Relaxed structures from a DFT study of an adlayer of atomic H on Ir(111)

They can include metastable forms and reference structures, such as a clean host or a free molecule. Learned potentials proposed many of the starting structures, and made any amorphous part.

A slab (H8Ir96), relaxed in rev-vdW-DF2 with the first 64 atoms held:
104
Lattice="10.9144 0 0 -5.4572 9.4522 0 0 0 25" pbc="T T F"
Ir 1.364 0.788 6
Ir 4.093 0.788 6
Ir 6.822 0.788 6
Ir 9.55 0.788 6
Ir 0 3.151 6
Ir 2.729 3.151 6
Ir 5.457 3.151 6
Ir 8.186 3.151 6
Ir -1.364 5.514 6
Ir 1.364 5.514 6
Ir 4.093 5.514 6
Ir 6.822 5.514 6
Ir -2.729 7.877 6
Ir 0 7.877 6
Ir 2.729 7.877 6
Ir 5.457 7.877 6
Ir 0 0 8.228
Ir 2.729 0 8.228
Ir 5.457 0 8.228
Ir 8.186 0 8.228
Ir -1.364 2.363 8.228
Ir 1.364 2.363 8.228
Ir 4.093 2.363 8.228
Ir 6.822 2.363 8.228
Ir -2.729 4.726 8.228
Ir 0 4.726 8.228
Ir 2.729 4.726 8.228
Ir 5.457 4.726 8.228
Ir -4.093 7.089 8.228
Ir -1.364 7.089 8.228
Ir 1.364 7.089 8.228
Ir 4.093 7.089 8.228
Ir 0 1.575 10.456
Ir 2.729 1.575 10.456
Ir 5.457 1.575 10.456
Ir 8.186 1.575 10.456
Ir -1.364 3.938 10.456
Ir 1.364 3.938 10.456
Ir 4.093 3.938 10.456
Ir 6.822 3.938 10.456
Ir -2.729 6.301 10.456
Ir 0 6.301 10.456
Ir 2.729 6.301 10.456
Ir 5.457 6.301 10.456
Ir -4.093 8.665 10.456
Ir -1.364 8.665 10.456
Ir 1.364 8.665 10.456
Ir 4.093 8.665 10.456
Ir 1.364 0.788 12.684
Ir 4.093 0.788 12.684
Ir 6.822 0.788 12.684
Ir 9.55 0.788 12.684
Ir 0 3.151 12.684
Ir 2.729 3.151 12.684
Ir 5.457 3.151 12.684
Ir 8.186 3.151 12.684
Ir -1.364 5.514 12.684
Ir 1.364 5.514 12.684
Ir 4.093 5.514 12.684
Ir 6.822 5.514 12.684
Ir -2.729 7.877 12.684
Ir 0 7.877 12.684
Ir 2.729 7.877 12.684
Ir 5.457 7.877 12.684
Ir -1.358 2.36 14.913
Ir 1.371 2.36 14.911
Ir 4.099 2.36 14.913
Ir 6.828 2.36 14.911
Ir -2.722 4.722 14.911
Ir 0.004 4.724 14.895
Ir 2.735 4.722 14.911
Ir 5.461 4.724 14.895
Ir -4.087 7.086 14.913
Ir -1.358 7.086 14.911
Ir 1.37 7.086 14.913
Ir 4.1 7.086 14.911
Ir -5.451 9.448 14.911
Ir 0.006 9.448 14.911
Ir -2.725 9.45 14.895
Ir 2.733 9.45 14.895
Ir 2.741 1.54 17.096
Ir 8.198 1.54 17.096
Ir -1.327 3.946 17.095
Ir 1.348 3.948 17.094
Ir 4.131 3.946 17.095
Ir 6.805 3.948 17.094
Ir 0.012 6.266 17.096
Ir 5.47 6.266 17.096
Ir -4.055 8.672 17.095
Ir -1.381 8.674 17.094
Ir 1.402 8.672 17.095
Ir 4.077 8.674 17.094
Ir 0.014 1.567 17.16
Ir 5.471 1.567 17.16
Ir -2.715 6.293 17.16
Ir 2.742 6.294 17.16
H 2.731 3.152 18.109
H 8.188 3.151 18.109
H 0.001 7.877 18.109
H 5.458 7.876 18.109
H 0.019 1.563 18.758
H 5.476 1.563 18.758
H -2.71 6.289 18.758
H 2.747 6.289 18.758

A slab (H8Ir96), relaxed in rev-vdW-DF2 with the first 64 atoms held:
104
Lattice="10.9144 0 0 -5.4572 9.4522 0 0 0 25" pbc="T T F"
Ir 1.364 0.788 6
Ir 4.093 0.788 6
Ir 6.822 0.788 6
Ir 9.55 0.788 6
Ir 0 3.151 6
Ir 2.729 3.151 6
Ir 5.457 3.151 6
Ir 8.186 3.151 6
Ir -1.364 5.514 6
Ir 1.364 5.514 6
Ir 4.093 5.514 6
Ir 6.822 5.514 6
Ir -2.729 7.877 6
Ir 0 7.877 6
Ir 2.729 7.877 6
Ir 5.457 7.877 6
Ir 0 0 8.228
Ir 2.729 0 8.228
Ir 5.457 0 8.228
Ir 8.186 0 8.228
Ir -1.364 2.363 8.228
Ir 1.364 2.363 8.228
Ir 4.093 2.363 8.228
Ir 6.822 2.363 8.228
Ir -2.729 4.726 8.228
Ir 0 4.726 8.228
Ir 2.729 4.726 8.228
Ir 5.457 4.726 8.228
Ir -4.093 7.089 8.228
Ir -1.364 7.089 8.228
Ir 1.364 7.089 8.228
Ir 4.093 7.089 8.228
Ir 0 1.575 10.456
Ir 2.729 1.575 10.456
Ir 5.457 1.575 10.456
Ir 8.186 1.575 10.456
Ir -1.364 3.938 10.456
Ir 1.364 3.938 10.456
Ir 4.093 3.938 10.456
Ir 6.822 3.938 10.456
Ir -2.729 6.301 10.456
Ir 0 6.301 10.456
Ir 2.729 6.301 10.456
Ir 5.457 6.301 10.456
Ir -4.093 8.665 10.456
Ir -1.364 8.665 10.456
Ir 1.364 8.665 10.456
Ir 4.093 8.665 10.456
Ir 1.364 0.788 12.684
Ir 4.093 0.788 12.684
Ir 6.822 0.788 12.684
Ir 9.55 0.788 12.684
Ir 0 3.151 12.684
Ir 2.729 3.151 12.684
Ir 5.457 3.151 12.684
Ir 8.186 3.151 12.684
Ir -1.364 5.514 12.684
Ir 1.364 5.514 12.684
Ir 4.093 5.514 12.684
Ir 6.822 5.514 12.684
Ir -2.729 7.877 12.684
Ir 0 7.877 12.684
Ir 2.729 7.877 12.684
Ir 5.457 7.877 12.684
Ir -0.001 0 14.905
Ir 5.477 -0.001 14.908
Ir -1.356 2.354 14.911
Ir 1.359 2.363 14.905
Ir 4.103 2.372 14.908
Ir 6.829 2.367 14.9
Ir 0.009 4.73 14.909
Ir 2.742 4.73 14.908
Ir 5.464 4.725 14.93
Ir 8.184 4.717 14.9
Ir -1.356 7.079 14.903
Ir 1.376 7.089 14.929
Ir 4.099 7.087 14.916
Ir 6.82 7.08 14.905
Ir -2.719 9.447 14.909
Ir 2.734 9.442 14.924
Ir 2.756 1.562 17.068
Ir 5.462 1.578 17.064
Ir 8.173 1.601 17.089
Ir -1.352 3.949 17.066
Ir 1.376 3.943 17.063
Ir 4.089 3.928 17.148
Ir 6.848 3.929 17.149
Ir -2.711 6.301 17.065
Ir -0.007 6.282 17.149
Ir 2.75 6.269 17.096
Ir 5.486 6.305 17.149
Ir 4.139 8.648 17.113
Ir -4.058 8.651 17.068
Ir -1.377 8.666 17.072
Ir 0.056 1.594 17.214
Ir 1.322 8.686 17.203
H 9.602 0.837 18.14
H 2.681 7.898 18.129
H 0.467 1.788 18.747
H 4.069 3.908 18.748
H 6.895 3.908 18.749
H 0.01 6.248 18.749
H 5.518 6.322 18.749
H 0.959 8.908 18.746

A slab (H8Ir96), relaxed in rev-vdW-DF2 with the first 64 atoms held:
104
Lattice="10.9144 0 0 -5.4572 9.4522 0 0 0 25" pbc="T T F"
Ir 1.364 0.788 6
Ir 4.093 0.788 6
Ir 6.822 0.788 6
Ir 9.55 0.788 6
Ir 0 3.151 6
Ir 2.729 3.151 6
Ir 5.457 3.151 6
Ir 8.186 3.151 6
Ir -1.364 5.514 6
Ir 1.364 5.514 6
Ir 4.093 5.514 6
Ir 6.822 5.514 6
Ir -2.729 7.877 6
Ir 0 7.877 6
Ir 2.729 7.877 6
Ir 5.457 7.877 6
Ir 0 0 8.228
Ir 2.729 0 8.228
Ir 5.457 0 8.228
Ir 8.186 0 8.228
Ir -1.364 2.363 8.228
Ir 1.364 2.363 8.228
Ir 4.093 2.363 8.228
Ir 6.822 2.363 8.228
Ir -2.729 4.726 8.228
Ir 0 4.726 8.228
Ir 2.729 4.726 8.228
Ir 5.457 4.726 8.228
Ir -4.093 7.089 8.228
Ir -1.364 7.089 8.228
Ir 1.364 7.089 8.228
Ir 4.093 7.089 8.228
Ir 0 1.575 10.456
Ir 2.729 1.575 10.456
Ir 5.457 1.575 10.456
Ir 8.186 1.575 10.456
Ir -1.364 3.938 10.456
Ir 1.364 3.938 10.456
Ir 4.093 3.938 10.456
Ir 6.822 3.938 10.456
Ir -2.729 6.301 10.456
Ir 0 6.301 10.456
Ir 2.729 6.301 10.456
Ir 5.457 6.301 10.456
Ir -4.093 8.665 10.456
Ir -1.364 8.665 10.456
Ir 1.364 8.665 10.456
Ir 4.093 8.665 10.456
Ir 1.364 0.788 12.684
Ir 4.093 0.788 12.684
Ir 6.822 0.788 12.684
Ir 9.55 0.788 12.684
Ir 0 3.151 12.684
Ir 2.729 3.151 12.684
Ir 5.457 3.151 12.684
Ir 8.186 3.151 12.684
Ir -1.364 5.514 12.684
Ir 1.364 5.514 12.684
Ir 4.093 5.514 12.684
Ir 6.822 5.514 12.684
Ir -2.729 7.877 12.684
Ir 0 7.877 12.684
Ir 2.729 7.877 12.684
Ir 5.457 7.877 12.684
Ir -1.352 2.363 14.907
Ir 1.369 2.359 14.91
Ir 4.093 2.36 14.91
Ir 6.831 2.362 14.905
Ir -2.718 4.728 14.907
Ir 0.004 4.724 14.894
Ir 2.733 4.725 14.905
Ir 5.459 4.728 14.895
Ir -4.085 7.089 14.914
Ir -1.36 7.087 14.913
Ir 1.372 7.081 14.908
Ir 4.101 7.086 14.911
Ir -5.447 9.448 14.911
Ir 0.004 9.44 14.909
Ir 2.737 9.447 14.895
Ir -2.726 9.45 14.904
Ir 8.191 1.54 17.094
Ir 2.723 1.56 17.128
Ir 5.502 1.584 17.092
Ir -1.328 3.946 17.095
Ir 6.804 3.941 17.095
Ir 1.349 3.952 17.09
Ir 4.134 3.954 17.093
Ir 0.017 6.263 17.094
Ir 5.473 6.264 17.098
Ir -1.37 8.646 17.126
Ir -4.068 8.665 17.096
Ir 1.413 8.671 17.095
Ir 4.078 8.676 17.093
Ir 0.007 1.569 17.155
Ir -2.717 6.289 17.153
Ir 2.743 6.293 17.16
H 2.711 3.141 18.125
H 8.178 3.141 18.112
H -0.014 7.871 18.127
H 5.454 7.869 18.116
H 4.034 0.764 18.162
H 0.006 1.575 18.755
H -2.707 6.28 18.752
H 2.752 6.293 18.758

A slab (H8Ir96), relaxed in rev-vdW-DF2 with the first 64 atoms held:
104
Lattice="10.9144 0 0 -5.4572 9.4522 0 0 0 25" pbc="T T F"
Ir 1.364 0.788 6
Ir 4.093 0.788 6
Ir 6.822 0.788 6
Ir 9.55 0.788 6
Ir 0 3.151 6
Ir 2.729 3.151 6
Ir 5.457 3.151 6
Ir 8.186 3.151 6
Ir -1.364 5.514 6
Ir 1.364 5.514 6
Ir 4.093 5.514 6
Ir 6.822 5.514 6
Ir -2.729 7.877 6
Ir 0 7.877 6
Ir 2.729 7.877 6
Ir 5.457 7.877 6
Ir 0 0 8.228
Ir 2.729 0 8.228
Ir 5.457 0 8.228
Ir 8.186 0 8.228
Ir -1.364 2.363 8.228
Ir 1.364 2.363 8.228
Ir 4.093 2.363 8.228
Ir 6.822 2.363 8.228
Ir -2.729 4.726 8.228
Ir 0 4.726 8.228
Ir 2.729 4.726 8.228
Ir 5.457 4.726 8.228
Ir -4.093 7.089 8.228
Ir -1.364 7.089 8.228
Ir 1.364 7.089 8.228
Ir 4.093 7.089 8.228
Ir 0 1.575 10.456
Ir 2.729 1.575 10.456
Ir 5.457 1.575 10.456
Ir 8.186 1.575 10.456
Ir -1.364 3.938 10.456
Ir 1.364 3.938 10.456
Ir 4.093 3.938 10.456
Ir 6.822 3.938 10.456
Ir -2.729 6.301 10.456
Ir 0 6.301 10.456
Ir 2.729 6.301 10.456
Ir 5.457 6.301 10.456
Ir -4.093 8.665 10.456
Ir -1.364 8.665 10.456
Ir 1.364 8.665 10.456
Ir 4.093 8.665 10.456
Ir 1.364 0.788 12.684
Ir 4.093 0.788 12.684
Ir 6.822 0.788 12.684
Ir 9.55 0.788 12.684
Ir 0 3.151 12.684
Ir 2.729 3.151 12.684
Ir 5.457 3.151 12.684
Ir 8.186 3.151 12.684
Ir -1.364 5.514 12.684
Ir 1.364 5.514 12.684
Ir 4.093 5.514 12.684
Ir 6.822 5.514 12.684
Ir -2.729 7.877 12.684
Ir 0 7.877 12.684
Ir 2.729 7.877 12.684
Ir 5.457 7.877 12.684
Ir 0.005 0.003 14.915
Ir 5.476 0.002 14.913
Ir -1.353 2.354 14.912
Ir 1.365 2.358 14.911
Ir 4.104 2.364 14.916
Ir 6.826 2.362 14.901
Ir 0.01 4.727 14.91
Ir 2.74 4.724 14.91
Ir 5.465 4.716 14.916
Ir 8.191 4.712 14.904
Ir -4.087 7.083 14.908
Ir -1.35 7.085 14.903
Ir 1.37 7.087 14.915
Ir 4.099 7.088 14.907
Ir 2.736 9.449 14.916
Ir -2.714 9.45 14.913
Ir 2.733 1.578 17.094
Ir 5.502 1.578 17.094
Ir 8.174 1.583 17.094
Ir -1.348 3.949 17.069
Ir 1.383 3.944 17.066
Ir 6.85 3.937 17.149
Ir -2.703 6.29 17.067
Ir 2.745 6.289 17.074
Ir 5.479 6.278 17.096
Ir -4.039 8.645 17.097
Ir -1.353 8.628 17.098
Ir 1.382 8.648 17.149
Ir 4.086 8.64 17.118
Ir 0.051 1.606 17.212
Ir 4.098 3.948 17.153
Ir 0.013 6.285 17.153
H 4.084 0.803 18.124
H 9.579 0.863 18.14
H 5.457 7.86 18.141
H 6.897 3.918 18.749
H 1.395 8.662 18.749
H 0.434 1.792 18.754
H 4.099 3.952 18.753
H 0.02 6.245 18.753

A slab (H8Ir96), relaxed in rev-vdW-DF2 with the first 64 atoms held:
104
Lattice="10.9144 0 0 -5.4572 9.4522 0 0 0 25" pbc="T T F"
Ir 1.364 0.788 6
Ir 4.093 0.788 6
Ir 6.822 0.788 6
Ir 9.55 0.788 6
Ir 0 3.151 6
Ir 2.729 3.151 6
Ir 5.457 3.151 6
Ir 8.186 3.151 6
Ir -1.364 5.514 6
Ir 1.364 5.514 6
Ir 4.093 5.514 6
Ir 6.822 5.514 6
Ir -2.729 7.877 6
Ir 0 7.877 6
Ir 2.729 7.877 6
Ir 5.457 7.877 6
Ir 0 0 8.228
Ir 2.729 0 8.228
Ir 5.457 0 8.228
Ir 8.186 0 8.228
Ir -1.364 2.363 8.228
Ir 1.364 2.363 8.228
Ir 4.093 2.363 8.228
Ir 6.822 2.363 8.228
Ir -2.729 4.726 8.228
Ir 0 4.726 8.228
Ir 2.729 4.726 8.228
Ir 5.457 4.726 8.228
Ir -4.093 7.089 8.228
Ir -1.364 7.089 8.228
Ir 1.364 7.089 8.228
Ir 4.093 7.089 8.228
Ir 0 1.575 10.456
Ir 2.729 1.575 10.456
Ir 5.457 1.575 10.456
Ir 8.186 1.575 10.456
Ir -1.364 3.938 10.456
Ir 1.364 3.938 10.456
Ir 4.093 3.938 10.456
Ir 6.822 3.938 10.456
Ir -2.729 6.301 10.456
Ir 0 6.301 10.456
Ir 2.729 6.301 10.456
Ir 5.457 6.301 10.456
Ir -4.093 8.664 10.456
Ir -1.364 8.664 10.456
Ir 1.364 8.664 10.456
Ir 4.093 8.664 10.456
Ir 1.364 0.788 12.684
Ir 4.093 0.788 12.684
Ir 6.822 0.788 12.684
Ir 9.55 0.788 12.684
Ir 0 3.151 12.684
Ir 2.729 3.151 12.684
Ir 5.457 3.151 12.684
Ir 8.186 3.151 12.684
Ir -1.364 5.514 12.684
Ir 1.364 5.514 12.684
Ir 4.093 5.514 12.684
Ir 6.822 5.514 12.684
Ir -2.729 7.877 12.684
Ir 0 7.877 12.684
Ir 2.729 7.877 12.684
Ir 5.457 7.877 12.684
Ir -1.347 2.361 14.919
Ir 1.373 2.358 14.926
Ir 4.097 2.355 14.904
Ir 6.839 2.352 14.913
Ir -2.704 4.721 14.924
Ir 0.007 4.717 14.915
Ir 2.73 4.72 14.923
Ir 5.466 4.724 14.901
Ir -4.084 7.087 14.907
Ir -1.352 7.081 14.925
Ir 1.367 7.079 14.909
Ir 4.099 7.088 14.921
Ir -5.448 9.448 14.928
Ir -2.721 9.448 14.904
Ir 0.009 9.444 14.924
Ir 2.74 9.448 14.904
Ir 0.024 1.554 17.143
Ir 2.754 1.563 17.07
Ir 8.194 1.563 17.069
Ir -1.359 3.925 17.139
Ir 1.39 3.929 17.141
Ir 4.126 3.927 17.07
Ir 6.821 3.93 17.072
Ir 0.025 6.296 17.072
Ir 5.48 6.279 17.071
Ir -4.069 8.649 17.071
Ir -1.348 8.655 17.146
Ir 1.388 8.652 17.071
Ir 4.107 8.655 17.148
Ir 5.478 1.576 17.159
Ir -2.727 6.293 17.154
Ir 2.747 6.291 17.15
H 0.062 1.525 18.742
H -1.352 3.903 18.739
H 1.428 3.913 18.74
H 2.762 6.282 18.749
H -1.326 8.642 18.746
H 4.126 8.645 18.747
H 5.516 1.58 18.759
H -2.723 6.277 18.753

A slab (H8Ir96), relaxed in rev-vdW-DF2 with the first 64 atoms held:
104
Lattice="10.9144 0 0 -5.4572 9.4522 0 0 0 25" pbc="T T F"
Ir 1.364 0.788 6
Ir 4.093 0.788 6
Ir 6.822 0.788 6
Ir 9.55 0.788 6
Ir 0 3.151 6
Ir 2.729 3.151 6
Ir 5.457 3.151 6
Ir 8.186 3.151 6
Ir -1.364 5.514 6
Ir 1.364 5.514 6
Ir 4.093 5.514 6
Ir 6.822 5.514 6
Ir -2.729 7.877 6
Ir 0 7.877 6
Ir 2.729 7.877 6
Ir 5.457 7.877 6
Ir 0 0 8.228
Ir 2.729 0 8.228
Ir 5.457 0 8.228
Ir 8.186 0 8.228
Ir -1.364 2.363 8.228
Ir 1.364 2.363 8.228
Ir 4.093 2.363 8.228
Ir 6.822 2.363 8.228
Ir -2.729 4.726 8.228
Ir 0 4.726 8.228
Ir 2.729 4.726 8.228
Ir 5.457 4.726 8.228
Ir -4.093 7.089 8.228
Ir -1.364 7.089 8.228
Ir 1.364 7.089 8.228
Ir 4.093 7.089 8.228
Ir 0 1.575 10.456
Ir 2.729 1.575 10.456
Ir 5.457 1.575 10.456
Ir 8.186 1.575 10.456
Ir -1.364 3.938 10.456
Ir 1.364 3.938 10.456
Ir 4.093 3.938 10.456
Ir 6.822 3.938 10.456
Ir -2.729 6.301 10.456
Ir 0 6.301 10.456
Ir 2.729 6.301 10.456
Ir 5.457 6.301 10.456
Ir -4.093 8.664 10.456
Ir -1.364 8.664 10.456
Ir 1.364 8.664 10.456
Ir 4.093 8.664 10.456
Ir 1.364 0.788 12.684
Ir 4.093 0.788 12.684
Ir 6.822 0.788 12.684
Ir 9.55 0.788 12.684
Ir 0 3.151 12.684
Ir 2.729 3.151 12.684
Ir 5.457 3.151 12.684
Ir 8.186 3.151 12.684
Ir -1.364 5.514 12.684
Ir 1.364 5.514 12.684
Ir 4.093 5.514 12.684
Ir 6.822 5.514 12.684
Ir -2.729 7.877 12.684
Ir 0 7.877 12.684
Ir 2.729 7.877 12.684
Ir 5.457 7.877 12.684
Ir -1.349 2.356 14.898
Ir 1.376 2.353 14.937
Ir 4.093 2.365 14.906
Ir 6.828 2.358 14.918
Ir -2.721 4.72 14.911
Ir 0.014 4.715 14.91
Ir 2.74 4.723 14.922
Ir 5.461 4.725 14.922
Ir -4.092 7.091 14.906
Ir -1.358 7.084 14.918
Ir 1.38 7.082 14.898
Ir 4.104 7.079 14.937
Ir -5.446 9.449 14.922
Ir 0.007 9.446 14.911
Ir 2.741 9.442 14.91
Ir -2.725 9.451 14.922
Ir -0.005 1.571 17.142
Ir 2.753 1.565 17.142
Ir 5.476 1.566 17.07
Ir 8.193 1.565 17.068
Ir -1.355 3.937 17.068
Ir 1.372 3.939 17.145
Ir 4.111 3.918 17.072
Ir -2.71 6.292 17.07
Ir 0.007 6.29 17.068
Ir 2.723 6.297 17.142
Ir 5.482 6.29 17.142
Ir -4.075 8.645 17.072
Ir 1.373 8.663 17.068
Ir 4.101 8.665 17.145
Ir 6.839 3.919 17.159
Ir -1.346 8.645 17.159
H -0.01 1.566 18.742
H 2.8 1.555 18.742
H 1.373 3.943 18.744
H 2.719 6.292 18.742
H 5.529 6.281 18.742
H 4.102 8.669 18.744
H 6.882 3.879 18.759
H -1.304 8.605 18.759

A slab (H8Ir96), relaxed in rev-vdW-DF2 with the first 64 atoms held:
104
Lattice="10.9144 0 0 -5.4572 9.4522 0 0 0 25" pbc="T T F"
Ir 1.364 0.788 6
Ir 4.093 0.788 6
Ir 6.822 0.788 6
Ir 9.55 0.788 6
Ir 0 3.151 6
Ir 2.729 3.151 6
Ir 5.457 3.151 6
Ir 8.186 3.151 6
Ir -1.364 5.514 6
Ir 1.364 5.514 6
Ir 4.093 5.514 6
Ir 6.822 5.514 6
Ir -2.729 7.877 6
Ir 0 7.877 6
Ir 2.729 7.877 6
Ir 5.457 7.877 6
Ir 0 0 8.228
Ir 2.729 0 8.228
Ir 5.457 0 8.228
Ir 8.186 0 8.228
Ir -1.364 2.363 8.228
Ir 1.364 2.363 8.228
Ir 4.093 2.363 8.228
Ir 6.822 2.363 8.228
Ir -2.729 4.726 8.228
Ir 0 4.726 8.228
Ir 2.729 4.726 8.228
Ir 5.457 4.726 8.228
Ir -4.093 7.089 8.228
Ir -1.364 7.089 8.228
Ir 1.364 7.089 8.228
Ir 4.093 7.089 8.228
Ir 0 1.575 10.456
Ir 2.729 1.575 10.456
Ir 5.457 1.575 10.456
Ir 8.186 1.575 10.456
Ir -1.364 3.938 10.456
Ir 1.364 3.938 10.456
Ir 4.093 3.938 10.456
Ir 6.822 3.938 10.456
Ir -2.729 6.301 10.456
Ir 0 6.301 10.456
Ir 2.729 6.301 10.456
Ir 5.457 6.301 10.456
Ir -4.093 8.664 10.456
Ir -1.364 8.664 10.456
Ir 1.364 8.664 10.456
Ir 4.093 8.664 10.456
Ir 1.364 0.788 12.684
Ir 4.093 0.788 12.684
Ir 6.822 0.788 12.684
Ir 9.55 0.788 12.684
Ir 0 3.151 12.684
Ir 2.729 3.151 12.684
Ir 5.457 3.151 12.684
Ir 8.186 3.151 12.684
Ir -1.364 5.514 12.684
Ir 1.364 5.514 12.684
Ir 4.093 5.514 12.684
Ir 6.822 5.514 12.684
Ir -2.729 7.877 12.684
Ir 0 7.877 12.684
Ir 2.729 7.877 12.684
Ir 5.457 7.877 12.684
Ir -1.353 2.351 14.906
Ir 1.37 2.366 14.906
Ir 4.105 2.369 14.91
Ir 6.836 2.361 14.909
Ir 0.018 4.73 14.91
Ir 2.75 4.733 14.924
Ir 5.462 4.726 14.933
Ir 8.187 4.716 14.903
Ir -1.352 7.076 14.908
Ir 1.383 7.083 14.935
Ir 4.099 7.08 14.937
Ir 6.817 7.079 14.911
Ir -2.722 9.443 14.913
Ir 0.021 9.447 14.912
Ir 2.738 9.431 14.922
Ir 5.453 9.443 14.914
Ir 2.747 1.556 17.07
Ir 5.468 1.562 17.068
Ir 8.2 1.576 17.07
Ir -1.348 3.931 17.066
Ir 1.371 3.921 17.069
Ir 4.095 3.908 17.145
Ir 6.853 3.92 17.148
Ir -2.71 6.298 17.067
Ir -0.005 6.287 17.148
Ir 2.737 6.285 17.135
Ir 5.489 6.301 17.14
Ir -4.057 8.658 17.072
Ir -1.364 8.664 17.074
Ir 1.363 8.676 17.143
Ir 4.115 8.668 17.134
Ir 0.021 1.578 17.151
H 4.102 3.862 18.745
H 6.9 3.891 18.748
H -0.007 6.249 18.748
H 2.757 6.255 18.734
H 5.541 6.306 18.739
H 1.376 8.695 18.743
H 4.135 8.669 18.733
H 0.051 1.588 18.751

A slab (H8Ir96), relaxed in rev-vdW-DF2 with the first 64 atoms held:
104
Lattice="10.9144 0 0 -5.4572 9.4522 0 0 0 25" pbc="T T F"
Ir 1.364 0.788 6
Ir 4.093 0.788 6
Ir 6.822 0.788 6
Ir 9.55 0.788 6
Ir 0 3.151 6
Ir 2.729 3.151 6
Ir 5.457 3.151 6
Ir 8.186 3.151 6
Ir -1.364 5.514 6
Ir 1.364 5.514 6
Ir 4.093 5.514 6
Ir 6.822 5.514 6
Ir -2.729 7.877 6
Ir 0 7.877 6
Ir 2.729 7.877 6
Ir 5.457 7.877 6
Ir 0 0 8.228
Ir 2.729 0 8.228
Ir 5.457 0 8.228
Ir 8.186 0 8.228
Ir -1.364 2.363 8.228
Ir 1.364 2.363 8.228
Ir 4.093 2.363 8.228
Ir 6.822 2.363 8.228
Ir -2.729 4.726 8.228
Ir 0 4.726 8.228
Ir 2.729 4.726 8.228
Ir 5.457 4.726 8.228
Ir -4.093 7.089 8.228
Ir -1.364 7.089 8.228
Ir 1.364 7.089 8.228
Ir 4.093 7.089 8.228
Ir 0 1.575 10.456
Ir 2.729 1.575 10.456
Ir 5.457 1.575 10.456
Ir 8.186 1.575 10.456
Ir -1.364 3.938 10.456
Ir 1.364 3.938 10.456
Ir 4.093 3.938 10.456
Ir 6.822 3.938 10.456
Ir -2.729 6.301 10.456
Ir 0 6.301 10.456
Ir 2.729 6.301 10.456
Ir 5.457 6.301 10.456
Ir -4.093 8.664 10.456
Ir -1.364 8.664 10.456
Ir 1.364 8.664 10.456
Ir 4.093 8.664 10.456
Ir 1.364 0.788 12.684
Ir 4.093 0.788 12.684
Ir 6.822 0.788 12.684
Ir 9.55 0.788 12.684
Ir 0 3.151 12.684
Ir 2.729 3.151 12.684
Ir 5.457 3.151 12.684
Ir 8.186 3.151 12.684
Ir -1.364 5.514 12.684
Ir 1.364 5.514 12.684
Ir 4.093 5.514 12.684
Ir 6.822 5.514 12.684
Ir -2.729 7.877 12.684
Ir 0 7.877 12.684
Ir 2.729 7.877 12.684
Ir 5.457 7.877 12.684
Ir -1.351 2.355 14.906
Ir 1.367 2.364 14.914
Ir 4.1 2.368 14.907
Ir 6.835 2.361 14.908
Ir -2.72 4.714 14.908
Ir 0.019 4.726 14.92
Ir 2.742 4.724 14.926
Ir 5.464 4.722 14.934
Ir -1.354 7.073 14.908
Ir 1.381 7.079 14.922
Ir 4.1 7.078 14.926
Ir 6.821 7.078 14.907
Ir -2.723 9.448 14.919
Ir 2.737 9.435 14.92
Ir 5.456 9.448 14.914
Ir 0.018 9.45 14.908
Ir 2.754 1.549 17.071
Ir 0.014 1.567 17.14
Ir 5.468 1.562 17.068
Ir 8.197 1.575 17.069
Ir -1.358 3.928 17.069
Ir 1.378 3.927 17.139
Ir 4.104 3.921 17.142
Ir -2.712 6.298 17.068
Ir 0.001 6.297 17.144
Ir 2.742 6.293 17.077
Ir 5.478 6.3 17.142
Ir -4.057 8.655 17.071
Ir -1.362 8.663 17.073
Ir 1.368 8.666 17.144
Ir 4.109 8.658 17.139
Ir 6.855 3.919 17.152
H 0.019 1.564 18.739
H 1.399 3.917 18.738
H 4.119 3.887 18.741
H -0.003 6.28 18.744
H 5.514 6.304 18.741
H 4.129 8.645 18.738
H 1.381 8.678 18.744
H 6.903 3.891 18.751
